Relaxed structures from a DFT study of the reaction N-Ta(NtBu)(NEt2)2* + NH3 → N-Ta(NtBu)(NH2)(NEt2)* + HNEt2 (co-reactant's ligand exchange; following N-H* + Ta(NtBu)(NEt2)3 → N-Ta(NtBu)(NEt2)2* + HNEt2; the grafted Ta is bonded to one NH of the surface) on β-Si3N4(0001) with 6.0 NH2 and 6.0 NH per nm²

They can include metastable forms and reference structures, such as a clean host or a free molecule. Learned potentials proposed many of the starting structures, and made any amorphous part.

A slab (C12H73N72Si45Ta), relaxed in r2SCAN+rVV10 with the first 60 atoms held:
203
Lattice="13.1581 0 0 -6.5791 11.3953 0 0 0 27.5" pbc="T T F"
H 10.907 0.976 6
H 6.859 1.361 6
H 1.971 1.461 6
H 4.328 4.775 6
H 0.28 5.159 6
H 8.55 5.26 6
H -2.251 8.573 6
H 6.859 8.958 6
H 1.971 9.058 6
H 4.546 1.866 6.36
H -0.657 2.727 6.36
H 9.269 3.005 6.359
H -2.033 5.664 6.36
H 5.922 6.525 6.36
H 2.689 6.803 6.359
H 4.546 9.463 6.36
H -0.657 10.323 6.36
H -3.89 10.602 6.359
N 8.772 0 7.197
Si 10.487 0.212 7.197
Si 7.731 1.379 7.197
Si 1.52 2.207 7.197
N -0.203 2.392 7.197
N 4.609 2.426 7.197
N 8.752 2.779 7.197
N 2.193 3.798 7.197
Si 3.908 4.011 7.197
Si 1.152 5.177 7.197
Si 8.099 6.006 7.197
N -1.97 6.225 7.197
N 6.376 6.191 7.197
N 2.173 6.577 7.197
N -4.386 7.597 7.197
Si -2.672 7.809 7.197
Si 7.731 8.975 7.197
Si 1.52 9.804 7.197
N -0.203 9.989 7.197
N 4.609 10.023 7.197
N -4.406 10.375 7.197
N 4.386 0 8.649
N 10.985 1.02 8.649
N 1.97 1.372 8.649
N 6.783 1.406 8.649
Si 5.059 1.591 8.649
Si -1.152 2.42 8.649
Si 9.251 3.586 8.649
N -2.193 3.799 8.649
N 4.406 4.818 8.649
N 0.203 5.205 8.649
N 8.549 5.171 8.649
Si -1.52 5.389 8.649
Si 5.427 6.218 8.649
Si 2.672 7.384 8.649
N 4.386 7.597 8.649
N -2.173 8.617 8.649
N 1.97 8.969 8.649
N 6.782 9.003 8.649
Si 5.059 9.188 8.649
Si -1.152 10.017 8.649
Si -3.908 11.183 8.649
N 8.774 0.001 10.121
Si 10.494 0.202 10.106
Si 7.739 1.388 10.098
Si 1.505 2.206 10.103
N -0.221 2.391 10.099
N 4.613 2.411 10.095
N 8.762 2.791 10.095
N 2.192 3.796 10.131
Si 3.913 3.998 10.101
Si 1.161 5.187 10.098
Si 8.086 6.007 10.101
N -1.961 6.212 10.095
N 6.361 6.188 10.094
N 2.184 6.586 10.092
N -4.386 7.597 10.13
Si -2.666 7.798 10.102
Si 7.739 8.987 10.101
Si 1.506 9.807 10.098
N -0.221 9.989 10.096
N 4.621 10.013 10.095
N -4.398 10.39 10.097
N 6.792 1.418 11.547
Si 2.672 7.403 11.55
N 1.954 8.969 11.542
N 10.989 1.002 11.568
N 1.947 1.374 11.561
Si 5.075 1.586 11.557
Si -1.165 2.405 11.561
Si 9.249 3.601 11.554
N 4.41 4.801 11.555
N 0.217 5.217 11.553
N 8.536 5.175 11.554
Si -1.502 5.387 11.556
Si 5.416 6.206 11.554
N 4.39 7.598 11.645
N -2.172 8.599 11.559
N 6.797 9.013 11.555
Si 5.078 9.187 11.556
Si -1.161 10.001 11.562
Si -3.913 11.196 11.563
N -2.19 3.799 11.655
N -2.193 11.393 11.658
N 4.574 2.456 12.94
N 8.75 2.723 12.933
N 6.421 6.21 12.937
N -2.012 6.252 12.941
N 2.176 6.533 12.932
N -0.155 9.991 12.946
N 4.574 10.052 12.938
N -4.415 10.323 12.948
Si 10.46 0.215 13.033
Si 7.722 1.355 13.005
Si 1.54 2.214 13.021
N -0.164 2.424 12.957
Si 3.902 4.026 13.019
Si 1.155 5.171 13.006
Si 8.116 6.004 13.015
Si -2.683 7.823 13.022
Si 7.717 8.955 13.021
Si 1.545 9.795 13.009
N 2.183 11.388 13.132
N 2.195 3.803 13.177
N 8.77 7.593 13.184
H 4.184 1.825 13.638
H 9.479 2.712 13.642
H -0.471 3.158 13.598
H -2.425 5.618 13.625
H 2.921 6.508 13.627
H 6.082 6.892 13.615
H 4.164 9.416 13.623
H -3.656 10.274 13.628
H -0.484 10.674 13.629
N 6.76 1.271 14.434
H 11.878 1.341 14.389
N 2.106 1.39 14.428
N 4.336 4.926 14.432
N 0.159 5.101 14.42
N 8.674 5.172 14.43
N -2.251 8.721 14.435
N 6.713 8.858 14.425
N 2.167 9.004 14.408
N 10.91 1.012 14.505
H 1.806 0.437 14.567
H 6.135 2.04 14.627
H 8.335 4.23 14.57
H 5.316 5.129 14.568
H -0.49 5.863 14.561
H 1.826 8.083 14.64
H -1.273 8.922 14.583
H 6.053 9.6 14.614
H 7.333 1.038 15.239
H 2.205 9.61 15.219
H 2.059 1.926 15.283
H 3.905 4.595 15.284
H 0.693 4.917 15.259
H 8.58 5.715 15.277
H -2.7 8.413 15.286
H 7.188 8.56 15.264
H -1.094 3.156 15.959
H 0.087 10.183 16.095
H -2.241 4.437 16.178
H -5.438 10.567 16.193
Ta 10.467 0.878 16.467
C -1.697 3.655 16.727
N 8.883 0.146 16.913
H 0.026 1.331 16.897
H 6.279 1.131 16.958
H 1.102 9.059 17.018
H 8.053 3.85 17.12
C 0.444 9.927 17.093
C -5.358 10.978 17.2
H 2.131 0.184 17.255
N 10.53 2.68 17.296
H -0.032 4.929 17.259
N 5.293 11.169 17.347
C 0.004 0.438 17.538
H 9.193 5.137 17.543
H 5.894 9.162 17.546
H 4.182 9.474 17.723
H -0.418 9.65 17.707
C 1.178 11.115 17.724
C -0.765 4.289 17.754
C 6.747 0.865 17.905
C 8.687 4.245 17.918
H -5.246 10.148 17.899
C 5.168 9.865 17.98
H 7.229 1.751 18.317
H -0.233 3.524 18.324
C 9.687 3.186 18.369
H -1.309 4.919 18.46
H 5.956 0.554 18.592
H 0.099 0.813 18.569
H 9.152 2.338 18.797
H 8.05 4.55 18.751
H 2.393 9.865 19.019
C 1.695 10.698 19.109
H 10.309 3.591 19.179
C 5.339 9.892 19.495
H 8.795 0.134 19.588
H 6.346 10.198 19.784
H 0.868 10.388 19.754
H 5.162 8.9 19.916
H 4.631 10.589 19.946

A slab (C12H73N72Si45Ta), relaxed in r2SCAN+rVV10 with the first 60 atoms held:
203
Lattice="13.1581 0 0 -6.5791 11.3953 0 0 0 27.5" pbc="T T F"
H 10.907 0.976 6
H 6.859 1.361 6
H 1.971 1.461 6
H 4.328 4.775 6
H 0.28 5.159 6
H 8.55 5.26 6
H -2.251 8.573 6
H 6.859 8.958 6
H 1.971 9.058 6
H 4.546 1.866 6.36
H -0.657 2.727 6.36
H 9.269 3.005 6.359
H -2.033 5.664 6.36
H 5.922 6.525 6.36
H 2.689 6.803 6.359
H 4.546 9.463 6.36
H -0.657 10.323 6.36
H -3.89 10.602 6.359
N 8.772 0 7.197
Si 10.487 0.212 7.197
Si 7.731 1.379 7.197
Si 1.52 2.207 7.197
N -0.203 2.392 7.197
N 4.609 2.426 7.197
N 8.752 2.779 7.197
N 2.193 3.798 7.197
Si 3.908 4.011 7.197
Si 1.152 5.177 7.197
Si 8.099 6.006 7.197
N -1.97 6.225 7.197
N 6.376 6.191 7.197
N 2.173 6.577 7.197
N -4.386 7.597 7.197
Si -2.672 7.809 7.197
Si 7.731 8.975 7.197
Si 1.52 9.804 7.197
N -0.203 9.989 7.197
N 4.609 10.023 7.197
N -4.406 10.375 7.197
N 4.386 0 8.649
N 10.985 1.02 8.649
N 1.97 1.372 8.649
N 6.783 1.406 8.649
Si 5.059 1.591 8.649
Si -1.152 2.42 8.649
Si 9.251 3.586 8.649
N -2.193 3.799 8.649
N 4.406 4.818 8.649
N 0.203 5.205 8.649
N 8.549 5.171 8.649
Si -1.52 5.389 8.649
Si 5.427 6.218 8.649
Si 2.672 7.384 8.649
N 4.386 7.597 8.649
N -2.173 8.617 8.649
N 1.97 8.969 8.649
N 6.782 9.003 8.649
Si 5.059 9.188 8.649
Si -1.152 10.017 8.649
Si -3.908 11.183 8.649
N 8.774 0.001 10.122
Si 10.495 0.203 10.109
Si 7.74 1.388 10.097
Si 1.504 2.205 10.103
N -0.221 2.389 10.1
N 4.613 2.411 10.094
N 8.763 2.791 10.094
N 2.192 3.796 10.13
Si 3.913 3.998 10.101
Si 1.161 5.187 10.098
Si 8.086 6.007 10.1
N -1.961 6.211 10.096
N 6.361 6.189 10.093
N 2.184 6.587 10.092
N -4.386 7.597 10.129
Si -2.665 7.797 10.102
Si 7.739 8.987 10.101
Si 1.506 9.807 10.098
N -0.22 9.989 10.096
N 4.621 10.013 10.095
N -4.397 10.389 10.097
N 6.792 1.419 11.545
N 1.953 8.97 11.543
N 10.989 1 11.575
N 1.947 1.373 11.56
Si 5.074 1.586 11.556
Si -1.164 2.402 11.564
Si 9.251 3.601 11.553
N 4.409 4.803 11.554
N 0.218 5.217 11.553
N 8.537 5.174 11.552
Si -1.502 5.386 11.556
Si 5.416 6.207 11.554
Si 2.672 7.403 11.55
N 4.39 7.599 11.645
N -2.17 8.598 11.558
N 6.796 9.014 11.554
Si 5.077 9.188 11.558
Si -1.161 10.001 11.561
Si -3.913 11.195 11.563
N -2.188 3.798 11.655
N -2.193 11.393 11.657
N 4.572 2.457 12.937
N 8.752 2.723 12.931
N -2.01 6.249 12.942
N 6.421 6.21 12.935
N 2.176 6.534 12.934
N -0.156 9.994 12.945
N 4.572 10.05 12.943
N -4.412 10.32 12.948
Si 10.46 0.214 13.042
Si 7.722 1.357 13.003
Si 1.541 2.214 13.02
N -0.164 2.419 12.961
Si 3.902 4.027 13.018
Si 1.155 5.171 13.007
Si 8.115 6.003 13.013
Si -2.681 7.821 13.022
Si 7.72 8.952 13.017
Si 1.544 9.796 13.009
N 2.181 11.389 13.135
N 2.194 3.803 13.175
N 8.773 7.591 13.181
H 4.178 1.827 13.634
H 9.478 2.717 13.643
H -0.47 3.152 13.602
H -2.425 5.616 13.625
H 2.922 6.505 13.627
H 6.085 6.892 13.615
H 4.154 9.413 13.622
H -3.65 10.265 13.624
H -0.485 10.682 13.624
N 6.754 1.283 14.426
H 11.867 1.326 14.435
N 2.12 1.392 14.423
N 4.335 4.925 14.43
N 0.161 5.098 14.422
N 8.67 5.172 14.429
N -2.249 8.719 14.434
N 6.712 8.848 14.418
N 2.164 9.003 14.409
N 10.897 1 14.529
H 1.832 0.434 14.557
H 6.125 2.053 14.602
H 8.33 4.23 14.57
H 5.314 5.131 14.567
H -0.492 5.857 14.564
H 1.827 8.08 14.634
H -1.271 8.925 14.58
H 6.034 9.578 14.586
H 7.324 1.065 15.238
H 2.185 9.609 15.221
H 2.065 1.922 15.281
H 3.905 4.594 15.283
H 0.695 4.912 15.26
H 8.568 5.716 15.275
H -2.694 8.41 15.287
H 7.198 8.59 15.264
H -1.281 3.314 15.883
H -0.013 10.356 15.972
H -2.438 4.576 16.148
H -5.695 10.706 16.098
Ta 10.368 0.955 16.481
C -1.876 3.79 16.671
N 8.789 0.214 16.929
H 6.234 1.31 16.922
H -0.109 1.451 16.875
H 0.911 9.161 16.904
H 5.378 8.627 17.008
C 0.287 10.054 16.976
H 7.886 3.958 17.12
C -5.539 11.056 17.119
H 1.999 0.183 17.167
N 10.37 2.795 17.233
H -0.242 5.102 17.199
H 3.682 9.075 17.164
C -0.101 0.576 17.545
H -0.612 9.794 17.541
N 5.163 11.341 17.506
H 9.018 5.243 17.575
C -0.934 4.42 17.694
C 4.61 8.932 17.722
C 1.038 11.191 17.68
H -5.47 10.182 17.77
C 6.641 0.968 17.873
C 8.525 4.332 17.923
H -0.358 3.656 18.221
C 9.54 3.271 18.331
H 7.129 1.809 18.365
H -1.477 5.005 18.438
H 4.458 8.122 18.441
C 5 10.22 18.43
H 5.802 0.649 18.498
H 0.098 0.977 18.552
H 9.019 2.408 18.747
H 7.893 4.602 18.772
H 2.137 9.833 18.967
H 5.936 10.068 18.977
H 10.17 3.66 19.141
C 1.481 10.698 19.064
H 4.246 10.466 19.184
H 8.6 0.09 19.596
H 0.615 10.407 19.663

A slab (C12H73N72Si45Ta), relaxed in r2SCAN+rVV10 with the first 60 atoms held:
203
Lattice="13.1581 0 0 -6.5791 11.3953 0 0 0 27.5" pbc="T T F"
H 10.907 0.976 6
H 6.859 1.361 6
H 1.971 1.461 6
H 4.328 4.775 6
H 0.28 5.159 6
H 8.55 5.26 6
H -2.251 8.573 6
H 6.859 8.958 6
H 1.971 9.058 6
H 4.546 1.866 6.36
H -0.657 2.727 6.36
H 9.269 3.005 6.359
H -2.033 5.664 6.36
H 5.922 6.525 6.36
H 2.689 6.803 6.359
H 4.546 9.463 6.36
H -0.657 10.323 6.36
H -3.89 10.602 6.359
N 8.772 0 7.197
Si 10.487 0.212 7.197
Si 7.731 1.379 7.197
Si 1.52 2.207 7.197
N -0.203 2.392 7.197
N 4.609 2.426 7.197
N 8.752 2.779 7.197
N 2.193 3.798 7.197
Si 3.908 4.011 7.197
Si 1.152 5.177 7.197
Si 8.099 6.006 7.197
N -1.97 6.225 7.197
N 6.376 6.191 7.197
N 2.173 6.577 7.197
N -4.386 7.597 7.197
Si -2.672 7.809 7.197
Si 7.731 8.975 7.197
Si 1.52 9.804 7.197
N -0.203 9.989 7.197
N 4.609 10.023 7.197
N -4.406 10.375 7.197
N 4.386 0 8.649
N 10.985 1.02 8.649
N 1.97 1.372 8.649
N 6.783 1.406 8.649
Si 5.059 1.591 8.649
Si -1.152 2.42 8.649
Si 9.251 3.586 8.649
N -2.193 3.799 8.649
N 4.406 4.818 8.649
N 0.203 5.205 8.649
N 8.549 5.171 8.649
Si -1.52 5.389 8.649
Si 5.427 6.218 8.649
Si 2.672 7.384 8.649
N 4.386 7.597 8.649
N -2.173 8.617 8.649
N 1.97 8.969 8.649
N 6.782 9.003 8.649
Si 5.059 9.188 8.649
Si -1.152 10.017 8.649
Si -3.908 11.183 8.649
N 8.774 0.001 10.123
Si 10.495 0.203 10.109
Si 7.74 1.389 10.098
Si 1.504 2.205 10.103
N -0.222 2.389 10.1
N 4.613 2.411 10.094
N 8.763 2.791 10.095
N 2.192 3.796 10.13
Si 3.913 3.998 10.101
Si 1.161 5.187 10.098
Si 8.086 6.007 10.101
N -1.961 6.211 10.095
N 6.362 6.188 10.093
N 2.184 6.587 10.092
N -4.385 7.597 10.13
Si -2.665 7.798 10.102
Si 7.739 8.987 10.101
Si 1.506 9.807 10.098
N -0.22 9.989 10.096
N 4.621 10.013 10.094
N -4.397 10.389 10.097
N 6.793 1.42 11.547
Si 2.672 7.404 11.548
N 1.952 8.97 11.542
N 10.989 0.999 11.575
N 1.946 1.373 11.559
Si 5.075 1.586 11.556
Si -1.165 2.402 11.565
Si 9.251 3.602 11.554
N 4.41 4.802 11.554
N 0.218 5.218 11.554
N 8.536 5.175 11.554
Si -1.501 5.386 11.556
Si 5.415 6.207 11.553
N 4.39 7.599 11.642
N -2.17 8.598 11.559
N 6.797 9.014 11.555
Si 5.077 9.187 11.555
Si -1.161 10.001 11.561
Si -3.913 11.196 11.562
N -2.189 3.799 11.655
N -2.193 11.393 11.657
N 4.57 2.456 12.936
N 8.752 2.725 12.933
N -2.012 6.25 12.941
N 6.419 6.212 12.935
N 2.18 6.532 12.931
N -0.156 9.994 12.946
N 4.57 10.046 12.939
N -4.411 10.321 12.946
Si 10.461 0.212 13.043
Si 7.722 1.359 13.006
Si 1.541 2.213 13.019
N -0.164 2.421 12.961
Si 3.902 4.026 13.018
Si 1.158 5.172 13.007
Si 8.112 6.004 13.015
Si -2.683 7.822 13.023
Si 7.719 8.954 13.02
Si 1.544 9.796 13.009
N 2.18 11.389 13.14
N 2.194 3.802 13.176
N 8.771 7.592 13.183
H 4.174 1.825 13.631
H 9.475 2.724 13.648
H -0.469 3.156 13.601
H -2.43 5.616 13.621
H 2.928 6.503 13.622
H 6.082 6.894 13.615
H 4.152 9.408 13.617
H -3.653 10.271 13.627
H -0.486 10.681 13.623
N 6.75 1.295 14.428
H 11.857 1.342 14.43
N 2.117 1.39 14.422
N 4.334 4.926 14.43
N 0.167 5.109 14.423
N 8.663 5.177 14.434
N -2.249 8.717 14.437
N 6.712 8.86 14.421
N 2.171 8.997 14.402
N 10.897 0.991 14.527
H 1.817 0.437 14.566
H 6.114 2.064 14.589
H 8.333 4.233 14.587
H 5.313 5.134 14.566
H -0.487 5.868 14.556
H 1.835 8.073 14.625
H -1.271 8.923 14.582
H 6.029 9.588 14.579
H 7.312 1.091 15.249
H 2.203 9.596 15.217
H 2.075 1.927 15.276
H 3.901 4.601 15.284
H 0.699 4.933 15.265
H 8.573 5.729 15.277
H -2.691 8.4 15.289
H 7.191 8.602 15.271
H -1.258 3.277 15.875
H -2.328 4.643 15.861
H -0.001 10.461 15.916
H -5.78 10.737 16.209
Ta 10.311 1.078 16.463
C -1.936 3.853 16.518
H -0.076 1.614 16.745
H 0.903 9.224 16.814
N 10.12 2.994 16.939
C 0.281 10.116 16.911
N 8.769 0.302 16.971
H 6.268 1.417 17.013
H 1.98 0.295 17.126
C -5.578 11.207 17.173
H 8.098 3.343 17.318
H -0.311 5.071 17.27
H 4.014 9.183 17.341
H 5.759 8.956 17.429
H -0.629 9.834 17.447
C -0.084 0.828 17.513
H 9.132 4.756 17.474
N 11.73 0.265 17.598
C 9.073 3.679 17.685
C -1.136 4.471 17.66
C 1.02 11.215 17.685
C 6.62 0.974 17.946
H -5.522 10.424 17.931
C 4.876 9.222 18.012
H -0.729 3.698 18.315
H -1.758 5.134 18.264
H 5.748 0.605 18.491
H 0.172 1.327 18.461
H 7.094 1.75 18.546
C 5.006 10.617 18.611
H 4.738 8.471 18.795
H 2.134 9.799 18.897
C 1.451 10.638 19.039
C 9.146 3.449 19.191
H 4.128 10.827 19.223
H 5.868 10.653 19.29
H 9.103 2.379 19.404
H 8.531 0.005 19.639
H 10.078 3.831 19.609
H 0.58 10.282 19.595
H 8.311 3.935 19.702

A slab (C12H73N72Si45Ta), relaxed in r2SCAN+rVV10 with the first 60 atoms held:
203
Lattice="13.1581 0 0 -6.5791 11.3953 0 0 0 27.5" pbc="T T F"
H 10.907 0.976 6
H 6.859 1.361 6
H 1.971 1.461 6
H 4.328 4.775 6
H 0.28 5.159 6
H 8.55 5.26 6
H -2.251 8.573 6
H 6.859 8.958 6
H 1.971 9.058 6
H 4.546 1.866 6.36
H -0.657 2.727 6.36
H 9.268 3.005 6.359
H -2.033 5.664 6.36
H 5.922 6.525 6.36
H 2.69 6.803 6.359
H 4.546 9.463 6.36
H -0.657 10.323 6.36
H -3.89 10.602 6.359
N 8.772 0 7.197
Si 10.487 0.212 7.197
Si 7.731 1.378 7.197
Si 1.52 2.207 7.197
N -0.203 2.392 7.197
N 4.609 2.426 7.197
N 8.752 2.779 7.197
N 2.193 3.798 7.197
Si 3.908 4.011 7.197
Si 1.152 5.177 7.197
Si 8.099 6.006 7.197
N -1.97 6.225 7.197
N 6.376 6.19 7.197
N 2.173 6.577 7.197
N -4.386 7.597 7.197
Si -2.672 7.809 7.197
Si 7.731 8.975 7.197
Si 1.52 9.804 7.197
N -0.203 9.989 7.197
N 4.609 10.023 7.197
N -4.406 10.375 7.197
N 4.386 0 8.649
N 10.985 1.02 8.649
N 1.97 1.372 8.649
N 6.782 1.406 8.649
Si 5.059 1.591 8.649
Si -1.152 2.42 8.649
Si 9.251 3.586 8.649
N -2.193 3.798 8.649
N 4.406 4.818 8.649
N 0.203 5.205 8.649
N 8.549 5.171 8.649
Si -1.52 5.39 8.649
Si 5.427 6.218 8.649
Si 2.672 7.384 8.649
N 4.386 7.597 8.649
N -2.173 8.617 8.649
N 1.97 8.969 8.649
N 6.782 9.003 8.649
Si 5.059 9.188 8.649
Si -1.152 10.017 8.649
Si -3.908 11.183 8.649
Si 10.491 0.199 10.099
Si 7.74 1.389 10.098
Si 1.506 2.209 10.101
N -0.218 2.394 10.094
N 4.613 2.413 10.094
N 8.762 2.792 10.095
N 2.192 3.8 10.13
Si 3.913 3.998 10.101
Si 1.159 5.191 10.101
Si 8.086 6.007 10.102
N -1.962 6.211 10.096
N 6.359 6.19 10.096
N 2.182 6.593 10.1
N -4.387 7.597 10.129
Si -2.665 7.797 10.102
Si 7.738 8.987 10.1
Si 1.506 9.801 10.11
N -0.219 9.985 10.095
N 4.614 10.007 10.096
N -4.401 10.389 10.094
N 2.193 11.392 10.124
N 10.99 1.003 11.547
N 6.792 1.422 11.544
N 1.954 1.377 11.554
Si 5.077 1.583 11.552
Si -1.164 2.407 11.555
Si 9.244 3.602 11.559
N 4.409 4.8 11.557
N 0.218 5.223 11.555
N 8.534 5.178 11.557
Si -1.505 5.386 11.56
Si 5.417 6.205 11.558
Si 2.663 7.404 11.565
N -2.171 8.6 11.555
N 1.945 8.972 11.576
N 6.792 9.013 11.555
Si 5.073 9.183 11.558
Si -1.165 10.004 11.554
Si -3.912 11.199 11.553
N -2.195 11.394 11.643
N -2.193 3.798 11.654
N 4.385 7.595 11.66
N -0.157 2.41 12.935
N 4.574 2.447 12.938
N 8.734 2.737 12.943
N 6.423 6.213 12.941
N -2.009 6.256 12.943
N -0.17 10.017 12.938
N 4.563 10.055 12.939
N -4.407 10.325 12.936
Si 10.469 0.234 13.01
Si 7.714 1.365 13.009
Si 1.537 2.203 13.019
Si 3.902 4.011 13.013
Si 1.146 5.152 13.014
Si 8.12 6.007 13.022
N 2.183 6.523 12.962
Si -2.679 7.827 13.021
Si 7.726 8.96 13.012
Si 1.523 9.825 13.042
N 8.768 0.011 13.141
N 2.197 3.793 13.178
N -4.384 7.598 13.18
H 4.182 1.813 13.632
H 9.493 2.677 13.624
H -0.507 3.071 13.627
H -2.424 5.624 13.627
H 2.98 6.398 13.589
H 6.089 6.898 13.619
H -3.648 10.279 13.615
H -0.521 10.686 13.622
H 4.191 9.431 13.65
N 10.882 1.135 14.416
N 6.731 1.235 14.416
N 2.096 1.376 14.431
N 4.336 4.914 14.428
N 0.138 5.056 14.412
N 8.683 5.184 14.433
H 1.9 8.016 14.354
N -2.255 8.737 14.428
N 6.728 8.881 14.423
N 1.976 9.029 14.511
H 1.783 0.425 14.563
H 11.86 1.311 14.598
H 8.38 4.233 14.579
H 5.321 5.109 14.554
H -0.519 5.804 14.579
H -1.28 8.941 14.599
H 6.043 9.61 14.562
H 6.103 1.981 14.67
H 7.208 0.826 15.209
H 10.398 0.815 15.246
H 2.022 1.91 15.286
H 3.926 4.546 15.277
H 0.624 4.788 15.256
H 8.643 5.725 15.286
H -2.735 8.461 15.272
H 7.241 8.697 15.275
H 3.517 7.157 15.98
H 5.239 7.36 15.96
H 8.626 2.314 16.092
H 5.957 11.004 16.216
H 1.274 6.77 16.276
Ta 2.318 9.452 16.453
H -1.165 7.208 16.554
C 4.357 7.503 16.602
N 4.19 8.928 16.883
H 6.42 1.321 17.017
H 10.115 2.119 17.024
H -0.74 5.54 16.966
N 2.091 11.149 16.993
C 9.028 2.191 17.099
C 5.609 10.938 17.249
H 11.294 0.159 17.337
C -0.615 6.583 17.261
C 0.862 6.964 17.274
H 6.195 8.888 17.444
H 4.502 5.567 17.561
N 1.109 8.366 17.61
C 5.302 9.502 17.63
H 8.79 3.087 17.679
C 8.435 0.949 17.777
C 4.449 6.622 17.842
H 6.382 11.349 17.903
C 6.924 1.16 17.969
H 1.399 6.294 17.961
H -1.067 6.695 18.248
H 6.469 0.291 18.445
H 5.343 6.852 18.426
H 3.579 6.77 18.484
H 6.745 2.033 18.602
H 5.118 9.442 18.713
H -0.528 8.638 18.912
C 0.56 8.781 18.896
H 0.729 9.851 18.989
H 10.159 0.627 19.067
C 9.084 0.787 19.162
H 2.081 11.326 19.69
H 8.921 1.681 19.768
H 1.004 6.996 20.075
C 1.185 8.072 20.093
H 2.265 8.236 20.111
H 0.763 8.46 21.023
